Relaxed surfaces of TaCrO4 (I41md)

Miller indices refer to the conventional cell with roughly a = 6.6 Å, c = 6.0 Å. A slab's termination, or an adsorbate's site, needn't be the most stable one. Unless it was free, the lattice is the bulk crystal's, which may come from another functional.

A (100) slab (12 Cr, 48 O and 12 Ta atoms), relaxed in r2SCAN+rVV10:
72
Lattice="8.8961 0 0 -0.7876 8.8627 0 0 0 24.0759" pbc="T T F"
O 5.425 1.074 7.454
O 7.441 3.269 7.525
O 0.583 5.505 7.454
O 2.599 7.7 7.525
Ta 8.486 4.412 8.536
Ta 3.644 8.844 8.536
O 7.905 0.775 8.639
O 2.894 1.367 8.588
O 1.106 3.01 8.591
O 4.917 3.519 8.636
O 3.063 5.206 8.639
O 6.949 5.798 8.588
O 5.16 7.442 8.591
O 0.075 7.95 8.636
Cr 6.428 2.163 8.727
Cr 1.586 6.595 8.727
Cr 0.964 1.061 8.786
Cr 5.018 5.492 8.786
Ta 3.03 3.305 8.937
Ta 7.085 7.737 8.937
O 5.369 1.012 10.054
O 7.432 3.258 10.082
O 0.528 5.443 10.054
O 2.59 7.689 10.082
O 0.991 1.083 10.692
O 5.045 5.515 10.692
O 3.013 3.287 10.792
O 7.067 7.719 10.792
Ta 0.076 0.082 12.038
O 3.41 0.849 12.038
Cr 5.423 1.067 12.038
O 7.416 1.263 12.038
Cr 1.999 2.184 12.038
O 5.444 3.068 12.038
Ta 7.522 3.357 12.038
O 0.548 3.476 12.038
Ta 4.131 4.513 12.038
O 7.464 5.281 12.038
Cr 0.581 5.499 12.038
O 2.574 5.694 12.038
Cr 6.053 6.615 12.038
O 0.603 7.5 12.038
Ta 2.68 7.788 12.038
O 4.602 7.908 12.038
O 3.013 3.287 13.284
O 7.067 7.719 13.284
O 0.991 1.083 13.384
O 5.045 5.515 13.384
O 5.369 1.012 14.022
O 7.432 3.258 13.994
O 0.528 5.443 14.022
O 2.59 7.689 13.994
Ta 3.03 3.305 15.139
Ta 7.085 7.737 15.139
Cr 0.964 1.061 15.29
Cr 6.428 2.163 15.349
Cr 5.018 5.492 15.29
Cr 1.586 6.595 15.349
O 7.905 0.775 15.437
O 4.917 3.519 15.44
O 3.063 5.206 15.437
O 0.075 7.95 15.44
O 2.894 1.367 15.488
O 1.106 3.01 15.485
Ta 8.486 4.412 15.539
O 6.949 5.798 15.488
O 5.16 7.442 15.485
Ta 3.644 8.844 15.539
O 5.425 1.074 16.622
O 7.441 3.269 16.551
O 0.583 5.505 16.622
O 2.599 7.7 16.551

A (100) slab with H added as an adsorbate (12 Cr, 1 H, 48 O and 12 Ta atoms), relaxed in r2SCAN+rVV10 with the first 44 atoms held:
73
Lattice="8.8961 0 0 -0.7876 8.8627 0 0 0 24.0759" pbc="T T F"
O 5.425 1.074 6.204
O 0.583 5.505 6.204
O 7.441 3.269 6.275
O 2.599 7.7 6.275
O 2.894 1.367 7.338
O 1.106 3.01 7.341
Ta 8.486 4.412 7.286
O 6.949 5.798 7.338
O 5.16 7.442 7.341
Ta 3.644 8.844 7.286
O 7.905 0.775 7.389
O 4.917 3.519 7.386
O 3.063 5.206 7.389
O 0.075 7.95 7.386
Cr 0.964 1.061 7.536
Cr 6.428 2.163 7.477
Cr 5.018 5.492 7.536
Cr 1.586 6.595 7.477
Ta 3.03 3.305 7.687
Ta 7.085 7.737 7.687
O 5.369 1.012 8.804
O 7.432 3.258 8.832
O 0.528 5.443 8.804
O 2.59 7.689 8.832
O 0.991 1.083 9.442
O 5.045 5.515 9.442
O 3.013 3.287 9.542
O 7.067 7.719 9.542
Ta 0.076 0.082 10.788
O 3.41 0.849 10.788
Cr 5.423 1.067 10.788
O 7.416 1.263 10.788
Cr 1.999 2.184 10.788
O 5.444 3.068 10.788
Ta 7.522 3.357 10.788
O 0.548 3.476 10.788
Ta 4.131 4.513 10.788
O 7.464 5.281 10.788
Cr 0.581 5.499 10.788
O 2.574 5.694 10.788
Cr 6.053 6.615 10.788
O 0.603 7.5 10.788
Ta 2.68 7.788 10.788
O 4.602 7.908 10.788
O 3.006 3.291 12.046
O 7.071 7.713 12.046
O 0.991 1.085 12.1
O 5.047 5.515 12.101
O 5.366 1.009 12.789
O 7.446 3.273 12.793
O 0.53 5.448 12.795
O 2.597 7.698 12.78
Ta 3.025 3.295 13.901
Ta 7.07 7.735 13.901
Cr 0.952 1.049 14.123
Cr 6.385 2.119 14.067
Cr 5.007 5.48 14.124
Cr 1.608 6.621 14.144
O 7.865 0.76 14.205
O 4.902 3.479 14.217
Ta -0.348 4.484 14.206
O 3.025 5.19 14.22
O 0.058 7.911 14.23
O 2.908 1.372 14.29
O 1.084 3.038 14.284
O 6.978 5.781 14.286
O 5.163 7.456 14.289
Ta 3.634 8.835 14.312
O 5.43 1.079 15.389
O 7.416 3.239 15.377
O 0.569 5.489 15.403
O 2.6 7.701 15.352
H 7.264 3.136 16.318

A (100) slab with H added as an adsorbate (12 Cr, 1 H, 48 O and 12 Ta atoms, net moment 0.1 μB), relaxed in r2SCAN+rVV10 with the first 44 atoms held:
73
Lattice="8.8961 0 0 -0.7876 8.8627 0 0 0 24.0759" pbc="T T F"
O 5.425 1.074 6.204
O 0.583 5.505 6.204
O 7.441 3.269 6.275
O 2.599 7.7 6.275
O 2.894 1.367 7.338
O 1.106 3.01 7.341
Ta 8.486 4.412 7.286
O 6.949 5.798 7.338
O 5.16 7.442 7.341
Ta 3.644 8.844 7.286
O 7.905 0.775 7.389
O 4.917 3.519 7.386
O 3.063 5.206 7.389
O 0.075 7.95 7.386
Cr 0.964 1.061 7.536
Cr 6.428 2.163 7.477
Cr 5.018 5.492 7.536
Cr 1.586 6.595 7.477
Ta 3.03 3.305 7.687
Ta 7.085 7.737 7.687
O 5.369 1.012 8.804
O 7.432 3.258 8.832
O 0.528 5.443 8.804
O 2.59 7.689 8.832
O 0.991 1.083 9.442
O 5.045 5.515 9.442
O 3.013 3.287 9.542
O 7.067 7.719 9.542
Ta 0.076 0.082 10.788
O 3.41 0.849 10.788
Cr 5.423 1.067 10.788
O 7.416 1.263 10.788
Cr 1.999 2.184 10.788
O 5.444 3.068 10.788
Ta 7.522 3.357 10.788
O 0.548 3.476 10.788
Ta 4.131 4.513 10.788
O 7.464 5.281 10.788
Cr 0.581 5.499 10.788
O 2.574 5.694 10.788
Cr 6.053 6.615 10.788
O 0.603 7.5 10.788
Ta 2.68 7.788 10.788
O 4.602 7.908 10.788
O 3.013 3.284 12.041
O 7.065 7.718 12.042
O 1.002 1.075 12.107
O 5.037 5.522 12.102
O 5.358 0.996 12.815
O 7.428 3.258 12.764
O 0.52 5.438 12.805
O 2.606 7.719 12.806
Ta 3.017 3.305 13.896
Ta 7.075 7.731 13.897
Cr 0.957 1.048 14.133
Cr 6.442 2.18 14.078
Cr 1.542 6.552 14.144
O 7.874 0.768 14.203
O 4.898 3.477 14.232
O 3.019 5.185 14.229
Cr 5.006 5.483 14.152
O 0.053 7.913 14.238
Ta 3.562 8.757 14.224
O 2.937 1.362 14.325
O 1.106 3.02 14.279
Ta 8.473 4.405 14.31
O 6.962 5.806 14.285
O 5.148 7.488 14.316
O 7.417 3.252 15.326
O 2.588 7.694 15.349
O 5.452 1.075 15.445
O 0.567 5.484 15.417
H 5.43 1.374 16.356

A (100) slab (12 Cr, 48 O and 12 Ta atoms), relaxed in HSE06+D4 with the first 44 atoms held:
72
Lattice="8.8961 0 0 -0.7876 8.8627 0 0 0 24.0759" pbc="T T F"
O 5.425 1.074 6.204
O 0.583 5.505 6.204
O 7.441 3.269 6.275
O 2.599 7.7 6.275
O 2.894 1.367 7.338
O 1.106 3.01 7.341
Ta 8.486 4.412 7.286
O 6.949 5.798 7.338
O 5.16 7.442 7.341
Ta 3.644 8.844 7.286
O 7.905 0.775 7.389
O 4.917 3.519 7.386
O 3.063 5.206 7.389
O 0.075 7.95 7.386
Cr 0.964 1.061 7.536
Cr 6.428 2.163 7.477
Cr 5.018 5.492 7.536
Cr 1.586 6.595 7.477
Ta 3.03 3.305 7.687
Ta 7.085 7.737 7.687
O 5.369 1.012 8.804
O 7.432 3.258 8.832
O 0.528 5.443 8.804
O 2.59 7.689 8.832
O 0.991 1.083 9.442
O 5.045 5.515 9.442
O 3.013 3.287 9.542
O 7.067 7.719 9.542
Ta 0.076 0.082 10.788
O 3.41 0.849 10.788
Cr 5.423 1.067 10.788
O 7.416 1.263 10.788
Cr 1.999 2.184 10.788
O 5.444 3.068 10.788
Ta 7.522 3.357 10.788
O 0.548 3.476 10.788
Ta 4.131 4.513 10.788
O 7.464 5.281 10.788
Cr 0.581 5.499 10.788
O 2.574 5.694 10.788
Cr 6.053 6.615 10.788
O 0.603 7.5 10.788
Ta 2.68 7.788 10.788
O 4.602 7.908 10.788
O 3.015 3.292 12.028
O 7.07 7.723 12.028
O 0.989 1.082 12.118
O 5.043 5.513 12.118
O 7.434 3.261 12.733
O 2.592 7.693 12.733
O 5.371 1.014 12.767
O 0.53 5.446 12.767
Ta 3.031 3.308 13.877
Ta 7.086 7.739 13.877
Cr 0.967 1.063 14.025
Cr 5.021 5.494 14.025
Cr 6.428 2.164 14.081
Cr 1.586 6.595 14.081
O 7.916 0.769 14.169
O 2.894 1.372 14.218
O 1.111 3.01 14.216
O 4.91 3.529 14.172
O 3.074 5.201 14.169
O 6.949 5.804 14.218
O 5.166 7.441 14.216
O 0.068 7.96 14.172
Ta 8.488 4.416 14.272
Ta 3.646 8.847 14.272
O 5.425 1.072 15.347
O 7.446 3.274 15.273
O 0.583 5.503 15.347
O 2.604 7.705 15.273

A (100) slab with H added as an adsorbate (12 Cr, 1 H, 48 O and 12 Ta atoms, net moment 1 μB), relaxed in HSE06+D4 with the first 44 atoms held:
73
Lattice="8.8961 0 0 -0.7876 8.8627 0 0 0 24.0759" pbc="T T F"
O 5.425 1.074 6.204
O 0.583 5.505 6.204
O 7.441 3.269 6.275
O 2.599 7.7 6.275
O 2.894 1.367 7.338
O 1.106 3.01 7.341
Ta 8.486 4.412 7.286
O 6.949 5.798 7.338
O 5.16 7.442 7.341
Ta 3.644 8.844 7.286
O 7.905 0.775 7.389
O 4.917 3.519 7.386
O 3.063 5.206 7.389
O 0.075 7.95 7.386
Cr 0.964 1.061 7.536
Cr 6.428 2.163 7.477
Cr 5.018 5.492 7.536
Cr 1.586 6.595 7.477
Ta 3.03 3.305 7.687
Ta 7.085 7.737 7.687
O 5.369 1.012 8.804
O 7.432 3.258 8.832
O 0.528 5.443 8.804
O 2.59 7.689 8.832
O 0.991 1.083 9.442
O 5.045 5.515 9.442
O 3.013 3.287 9.542
O 7.067 7.719 9.542
Ta 0.076 0.082 10.788
O 3.41 0.849 10.788
Cr 5.423 1.067 10.788
O 7.416 1.263 10.788
Cr 1.999 2.184 10.788
O 5.444 3.068 10.788
Ta 7.522 3.357 10.788
O 0.548 3.476 10.788
Ta 4.131 4.513 10.788
O 7.464 5.281 10.788
Cr 0.581 5.499 10.788
O 2.574 5.694 10.788
Cr 6.053 6.615 10.788
O 0.603 7.5 10.788
Ta 2.68 7.788 10.788
O 4.602 7.908 10.788
O 3.004 3.289 12.035
O 5.05 5.518 12.036
O 7.078 7.723 12.039
O 0.988 1.081 12.117
O 5.375 1.01 12.783
O 7.45 3.277 12.784
O 0.531 5.454 12.79
O 2.599 7.703 12.769
Ta 3.04 3.311 13.889
Ta 7.066 7.728 13.891
Cr 0.96 1.055 14.024
Cr 6.386 2.12 14.052
Cr 1.611 6.623 14.128
O 7.916 0.775 14.186
O 2.876 1.358 14.247
O 1.07 3.005 14.239
O 4.886 3.439 14.215
Ta -0.339 4.486 14.192
O 2.985 5.165 14.221
O 0.073 7.966 14.205
Cr 5.012 5.483 14.273
O 7.03 5.816 14.303
O 5.197 7.512 14.307
Ta 3.639 8.841 14.296
O 2.614 7.7 15.325
O 5.416 1.094 15.367
O 7.415 3.246 15.354
O 0.587 5.474 15.382
H 7.206 3.207 16.285
